Relaxed surfaces of Ru3BiSb5 (Pc)

Miller indices refer to the conventional cell with roughly a = 8.8 Å, b = 6.7 Å, c = 6.8 Å, beta = 104.8°. A slab's termination, or an adsorbate's site, needn't be the most stable one. Unless it was free, the lattice is the bulk crystal's, which may come from another functional.

A (010) slab (4 Bi, 12 Ru and 20 Sb atoms), relaxed in RPBE:
36
Lattice="6.9226 0 0 -2.2849 8.6511 0 0 0 26.6678" pbc="T T F"
Bi 4.573 7.767 7.052
Sb 3.012 4.872 7.247
Sb 1.463 2 7.251
Ru 6.004 1.441 8.384
Ru 0.646 4.288 8.382
Ru 2.165 7.177 8.352
Sb -0.348 6.679 9.125
Sb 3.487 0.917 9.178
Sb 5.032 3.8 9.188
Sb 3.178 6.641 10.607
Sb 0.046 0.907 10.678
Sb 1.591 3.794 10.689
Ru -1.334 7.183 11.546
Ru 2.499 1.477 11.622
Ru 4.059 4.323 11.641
Sb 4.97 1.987 12.598
Sb -0.409 4.854 12.581
Bi 1.182 7.72 12.588
Sb 1.509 1.987 14.069
Sb 3.052 4.854 14.087
Bi 4.643 7.72 14.08
Ru 5.96 1.477 15.046
Ru 0.597 4.323 15.027
Ru 2.128 7.183 15.122
Sb 3.507 0.907 15.99
Sb 5.053 3.794 15.979
Sb -0.283 6.641 16.061
Sb 0.025 0.917 17.49
Sb 1.571 3.8 17.48
Sb 3.113 6.679 17.543
Ru 2.542 1.441 18.284
Ru 4.108 4.288 18.286
Ru -1.296 7.177 18.316
Sb 4.924 2 19.417
Sb -0.449 4.872 19.421
Bi 1.112 7.767 19.615

A (010) slab with H added as an adsorbate (4 Bi, 1 H, 12 Ru and 20 Sb atoms), relaxed in RPBE with the first 27 atoms held:
37
Lattice="6.9226 0 0 -2.2849 8.6511 0 0 0 26.6678" pbc="T T F"
Bi 4.573 7.767 5.802
Sb 1.463 2 6.001
Sb 3.012 4.872 5.997
Ru 6.004 1.441 7.134
Ru 0.646 4.288 7.132
Ru 2.165 7.177 7.102
Sb 3.487 0.917 7.928
Sb 5.032 3.8 7.938
Sb -0.348 6.679 7.875
Sb 0.046 0.907 9.428
Sb 1.591 3.794 9.439
Sb 3.178 6.641 9.357
Ru -1.334 7.183 10.296
Ru 2.499 1.477 10.372
Ru 4.059 4.323 10.391
Sb 4.97 1.987 11.348
Sb -0.409 4.854 11.331
Bi 1.182 7.72 11.338
Sb 1.509 1.987 12.819
Sb 3.052 4.854 12.837
Bi 4.643 7.72 12.83
Ru 5.96 1.477 13.796
Ru 0.597 4.323 13.777
Ru 2.128 7.183 13.872
Sb 3.507 0.907 14.74
Sb 5.053 3.794 14.729
Sb -0.283 6.641 14.811
Sb 0.033 0.901 16.237
Sb 1.561 3.801 16.22
Sb 3.075 6.713 16.346
Ru 2.534 1.452 17.034
Ru 4.081 4.298 17.034
Ru -1.347 7.204 17.154
Sb 4.922 2.005 18.106
Sb -0.486 4.886 18.165
Bi 1.068 7.787 18.424
H -1.936 7.571 18.642

A (010) slab with H added as an adsorbate (4 Bi, 1 H, 12 Ru and 20 Sb atoms), relaxed in RPBE with the first 27 atoms held:
37
Lattice="6.9226 0 0 -2.2849 8.6511 0 0 0 26.6678" pbc="T T F"
Bi 4.573 7.767 5.802
Sb 1.463 2 6.001
Sb 3.012 4.872 5.997
Ru 6.004 1.441 7.134
Ru 0.646 4.288 7.132
Ru 2.165 7.177 7.102
Sb 3.487 0.917 7.928
Sb 5.032 3.8 7.938
Sb -0.348 6.679 7.875
Sb 0.046 0.907 9.428
Sb 1.591 3.794 9.439
Sb 3.178 6.641 9.357
Ru -1.334 7.183 10.296
Ru 2.499 1.477 10.372
Ru 4.059 4.323 10.391
Sb 4.97 1.987 11.348
Sb -0.409 4.854 11.331
Bi 1.182 7.72 11.338
Sb 1.509 1.987 12.819
Sb 3.052 4.854 12.837
Bi 4.643 7.72 12.83
Ru 5.96 1.477 13.796
Ru 0.597 4.323 13.777
Ru 2.128 7.183 13.872
Sb 3.507 0.907 14.74
Sb 5.053 3.794 14.729
Sb -0.283 6.641 14.811
Sb -0.04 0.95 16.228
Sb 1.585 3.781 16.235
Sb 3.164 6.66 16.26
Ru 2.507 1.391 17.082
Ru 4.122 4.274 17.055
Ru -1.259 7.235 17.114
H 1.551 0.109 17.954
Sb 4.908 1.976 18.212
Sb -0.441 4.891 18.201
Bi 1.274 7.686 18.43

A (010) slab with H added as an adsorbate (4 Bi, 1 H, 12 Ru and 20 Sb atoms), relaxed in RPBE with the first 27 atoms held:
37
Lattice="6.9226 0 0 -2.2849 8.6511 0 0 0 26.6678" pbc="T T F"
Bi 4.573 7.767 5.802
Sb 1.463 2 6.001
Sb 3.012 4.872 5.997
Ru 6.004 1.441 7.134
Ru 0.646 4.288 7.132
Ru 2.165 7.177 7.102
Sb 3.487 0.917 7.928
Sb 5.032 3.8 7.938
Sb -0.348 6.679 7.875
Sb 0.046 0.907 9.428
Sb 1.591 3.794 9.439
Sb 3.178 6.641 9.357
Ru -1.334 7.183 10.296
Ru 2.499 1.477 10.372
Ru 4.059 4.323 10.391
Sb 4.97 1.987 11.348
Sb -0.409 4.854 11.331
Bi 1.182 7.72 11.338
Sb 1.509 1.987 12.819
Sb 3.052 4.854 12.837
Bi 4.643 7.72 12.83
Ru 5.96 1.477 13.796
Ru 0.597 4.323 13.777
Ru 2.128 7.183 13.872
Sb 3.507 0.907 14.74
Sb 5.053 3.794 14.729
Sb -0.283 6.641 14.811
Sb 0.129 0.851 16.144
Sb 1.579 3.801 16.252
Sb 3.115 6.684 16.302
Ru 2.549 1.419 17.071
Ru 4.133 4.32 17.067
Ru -1.281 7.154 17.087
Sb 4.992 1.969 17.906
Sb -0.443 4.882 18.243
Bi 1.088 7.758 18.438
H 5.432 1.746 19.573
